Relaxed surfaces of Nd2SiAl3 (P6/mmm)

Miller indices refer to the conventional cell with roughly a = 8.6 Å, c = 4.3 Å. A slab's termination, or an adsorbate's site, needn't be the most stable one. Unless it was free, the lattice is the bulk crystal's, which may come from another functional.

A (20-21) slab (24 Al, 16 Nd and 8 Si atoms), relaxed in r2SCAN:
48
Lattice="8.6106 0 0 4.3053 11.3578 0 0 0 24.9611" pbc="T T F"
Al 2.203 4.287 7.856
Al 6.408 4.287 7.856
Al 8.611 10.072 7.909
Si 4.305 9.921 7.955
Nd 2.048 0.784 8.279
Nd 6.563 0.784 8.279
Nd 4.305 6.485 8.325
Nd 8.611 6.456 8.323
Si 4.305 3.265 8.694
Al 8.611 3.265 8.735
Al 6.428 8.979 8.688
Al 10.793 8.979 8.688
Al 4.305 1.578 10.497
Si 8.611 1.586 10.581
Al 6.426 7.226 10.576
Al 10.795 7.226 10.576
Nd 2.151 3.992 11.098
Nd 6.46 3.992 11.098
Nd 4.305 9.669 11.121
Nd 8.611 9.662 11.151
Al 2.121 0.773 11.52
Al 6.49 0.773 11.52
Si 4.305 6.449 11.543
Al 8.611 6.433 11.596
Al 4.305 4.826 13.365
Si 8.611 4.81 13.418
Al 6.426 10.486 13.441
Al 10.795 10.486 13.441
Nd 4.305 1.596 13.81
Nd 8.611 1.59 13.841
Nd 6.456 7.267 13.863
Nd 10.765 7.267 13.863
Al 2.121 4.033 14.385
Al 6.49 4.033 14.385
Si 4.305 9.673 14.38
Al 8.611 9.681 14.464
Al 4.305 7.993 16.226
Al 2.123 2.28 16.273
Al 6.488 2.28 16.273
Si 8.611 7.993 16.267
Nd 4.305 4.803 16.638
Nd 8.611 4.774 16.636
Nd 6.353 10.475 16.682
Nd 10.868 10.475 16.682
Si 8.611 1.338 17.006
Al 4.305 1.186 17.052
Al 6.508 6.971 17.105
Al 10.713 6.971 17.105

A (11-21) slab (24 Al, 16 Nd and 8 Si atoms), relaxed in r2SCAN with the first 24 atoms held:
48
Lattice="9.6172 0 0 -1.9468 9.4181 0 0 0 26.175" pbc="T T F"
Si 6.716 0.374 10.797
Al 4.823 1.916 10.797
Nd 7.67 3.514 10.797
Al 0.9 5.111 10.797
Si -0.993 6.653 10.797
Nd 1.888 8.223 10.797
Al 2.862 1.511 12.342
Al 0.9 3.108 12.342
Nd 3.816 4.685 12.315
Al 6.731 6.262 12.288
Al 4.77 7.859 12.288
Nd 7.651 9.394 12.315
Nd 5.743 1.147 13.833
Si 8.624 2.717 13.833
Al 6.731 4.259 13.833
Nd -0.039 5.856 13.833
Al 2.808 7.454 13.833
Si 0.915 8.996 13.833
Al 8.624 0.784 15.324
Al -0.978 8.604 15.324
Nd 1.888 2.319 15.351
Al 4.77 3.853 15.378
Al 2.808 5.451 15.378
Nd 5.724 7.028 15.351
Al 8.736 2.9 7.813
Al 1.072 9.142 7.813
Nd 5.774 1.072 7.861
Si 6.845 4.412 7.874
Nd -0.119 5.871 7.861
Si 2.935 7.596 7.874
Al 4.842 3.905 9.178
Al 2.844 5.532 9.178
Nd 5.706 7.006 9.23
Al 8.601 0.776 9.255
Nd 1.881 2.309 9.28
Al -0.981 8.58 9.255
Si 4.753 1.969 16.943
Nd 7.689 3.509 16.85
Si 0.966 5.053 16.943
Nd 1.88 8.24 16.85
Al 6.67 0.38 16.97
Al -0.978 6.608 16.97
Al 2.772 1.377 18.32
Al 0.788 2.994 18.32
Nd 3.76 4.617 18.337
Nd 7.652 9.395 18.312
Al 6.553 6.056 18.358
Al 4.604 7.643 18.358

A (0001) slab (18 Al, 12 Nd and 6 Si atoms), relaxed in r2SCAN with the first 12 atoms held:
36
Lattice="8.6106 0 0 -4.3053 7.457 0 0 0 26.2287" pbc="T T F"
Nd 0 0 12.043
Nd 4.305 0 12.043
Nd -2.153 3.729 12.043
Nd 2.153 3.729 12.043
Al 2.191 1.265 14.185
Al 6.42 1.265 14.185
Al 0 2.53 14.185
Si 4.305 2.486 14.185
Al 4.305 4.927 14.185
Si 0 4.971 14.185
Al -2.114 6.192 14.185
Al 2.114 6.192 14.185
Nd 0 0 7.973
Nd 4.305 0 7.962
Nd -2.153 3.729 7.962
Nd 2.153 3.729 7.962
Al 2.186 1.262 9.928
Al 6.425 1.262 9.928
Al 0 2.524 9.928
Si 4.305 2.486 9.868
Al 4.305 4.933 9.928
Si 0 4.971 9.868
Al -2.12 6.195 9.928
Al 2.12 6.195 9.928
Nd 4.305 0 16.31
Nd -2.153 3.729 16.31
Nd 2.153 3.729 16.31
Nd 0 0 16.471
Si 4.305 2.486 18.298
Si 0 4.971 18.298
Al 2.229 1.287 18.384
Al 6.381 1.287 18.384
Al 0 2.574 18.384
Al 4.305 4.883 18.384
Al -2.076 6.17 18.384
Al 2.076 6.17 18.384

A (30-31) slab (30 Al, 20 Nd and 10 Si atoms), relaxed in r2SCAN:
60
Lattice="8.6106 0 0 4.3053 14.8573 0 0 0 26.346" pbc="T T F"
Nd 7.059 1.808 7.969
Si 4.243 14.14 7.997
Al 4.314 0.552 8.193
Al 6.396 8.902 8.839
Al 10.794 8.921 8.873
Nd 4.294 11.212 8.944
Al 10.664 13.797 8.927
Nd 8.585 11.135 8.997
Al 6.406 14.296 9.076
Al 4.378 3.031 9.519
Si 4.282 8.033 9.841
Al 8.595 7.982 9.837
Nd 2.096 5.465 9.995
Nd 6.486 5.506 9.978
Si 8.579 3.221 10.057
Al 2.151 2.211 10.701
Al 6.431 2.51 11.043
Al 10.742 12.271 11.02
Al 6.434 12.386 10.983
Nd 12.823 14.802 11.225
Nd 8.634 14.766 11.263
Al 4.272 6.775 11.965
Si 8.617 6.757 12.023
Nd 6.448 9.222 12.085
Nd 10.722 9.205 12.102
Si 4.302 11.741 12.062
Al 8.568 11.694 12.197
Al 2.11 6.061 13.146
Al 6.477 6.085 13.067
Al 2.11 1.273 13.2
Nd 4.258 3.667 13.173
Nd 8.64 3.667 13.173
Al 6.477 1.249 13.279
Al 4.263 10.498 14.149
Nd 6.417 12.986 14.244
Si 8.617 0.577 14.323
Si 8.608 10.45 14.284
Nd 10.753 12.969 14.261
Al 4.272 0.559 14.381
Nd 4.329 7.426 15.083
Nd 8.518 7.389 15.121
Al 6.431 4.824 15.303
Al 6.437 9.92 15.326
Al 10.739 9.805 15.363
Al 2.151 5.123 15.645
Si 8.579 4.113 16.288
Nd 6.486 1.828 16.368
Nd 2.096 1.868 16.351
Al 4.29 14.21 16.509
Si 8.588 14.158 16.505
Al 4.378 4.303 16.827
Al 10.712 7.895 17.27
Nd 4.279 11.056 17.349
Al 6.359 8.394 17.419
Nd 8.599 10.98 17.402
Al 6.489 13.271 17.473
Al 10.701 13.289 17.507
Al 4.314 6.782 18.153
Si 8.549 8.051 18.349
Nd 7.059 5.526 18.377

A (11-21) slab (48 Al, 32 Nd and 16 Si atoms), relaxed in r2SCAN:
96
Lattice="12.1464 0 0 0 14.914 0 0 0 27.7202" pbc="T T F"
Al 6.281 6.18 7.923
Nd 3.156 7.457 7.874
Nd 9.13 7.457 7.922
Al 6.281 8.734 7.923
Al 0.309 6.202 7.954
Al 0.309 8.712 7.954
Al 4.753 2.499 9.339
Nd 1.433 3.673 9.35
Al 10.655 4.919 9.276
Si 4.558 4.973 9.274
Si 4.558 9.941 9.274
Al 10.655 9.995 9.276
Nd 1.433 11.241 9.35
Al 4.753 12.415 9.339
Si 10.76 2.49 9.427
Nd 7.576 3.775 9.359
Nd 7.576 11.139 9.359
Si 10.76 12.424 9.427
Nd 12.089 0 10.728
Nd 6.021 0 10.808
Al 3.024 1.284 10.787
Al 9.17 1.286 10.779
Al 3.026 6.181 10.792
Al 3.026 8.733 10.792
Al 3.024 13.63 10.787
Al 9.17 13.628 10.779
Al 9.076 6.183 10.864
Nd 6.018 7.457 10.902
Al 9.076 8.731 10.864
Nd 12.073 7.457 10.96
Si 1.494 2.487 12.307
Al 7.545 2.523 12.304
Al 1.468 4.937 12.343
Si 7.538 4.974 12.332
Si 7.538 9.94 12.332
Al 1.468 9.977 12.343
Si 1.494 12.427 12.307
Al 7.545 12.391 12.304
Nd 4.501 3.757 12.365
Nd 10.58 3.767 12.372
Nd 10.58 11.148 12.372
Nd 4.501 11.157 12.365
Nd 2.979 0 13.801
Nd 9.051 0 13.84
Al 12.107 1.264 13.777
Al 12.107 13.65 13.777
Al 5.995 1.261 13.864
Al 6.059 6.196 13.856
Al 12.093 6.193 13.943
Nd 3.003 7.457 13.88
Nd 9.075 7.457 13.919
Al 6.059 8.718 13.856
Al 12.093 8.721 13.943
Al 5.995 13.653 13.864
Nd 1.474 3.69 15.348
Nd 1.474 11.224 15.348
Si 4.515 2.483 15.388
Al 10.586 2.52 15.378
Nd 7.553 3.7 15.355
Al 4.509 4.934 15.416
Si 10.56 4.97 15.414
Si 10.56 9.944 15.414
Al 4.509 9.98 15.416
Nd 7.553 11.214 15.355
Si 4.515 12.431 15.388
Al 10.586 12.394 15.378
Nd 6.035 0 16.819
Nd 12.127 0 16.76
Al 2.978 1.274 16.856
Al 9.027 1.276 16.928
Al 2.884 6.171 16.941
Al 9.03 6.173 16.933
Nd 6.033 7.457 16.912
Al 2.884 8.743 16.941
Al 9.03 8.741 16.933
Al 2.978 13.64 16.856
Al 9.027 13.638 16.928
Nd 12.111 7.457 16.992
Si 1.294 4.967 18.293
Si 1.294 9.947 18.293
Al 1.398 2.538 18.444
Si 7.495 2.484 18.447
Nd 4.478 3.682 18.362
Nd 10.621 3.784 18.37
Al 7.3 4.958 18.381
Al 7.3 9.956 18.381
Nd 10.621 11.13 18.37
Nd 4.478 11.232 18.362
Al 1.398 12.376 18.444
Si 7.495 12.43 18.447
Nd 2.923 0 19.799
Nd 8.898 0 19.846
Al 5.773 1.277 19.798
Al 11.745 1.255 19.766
Al 5.773 13.637 19.798
Al 11.745 13.659 19.766
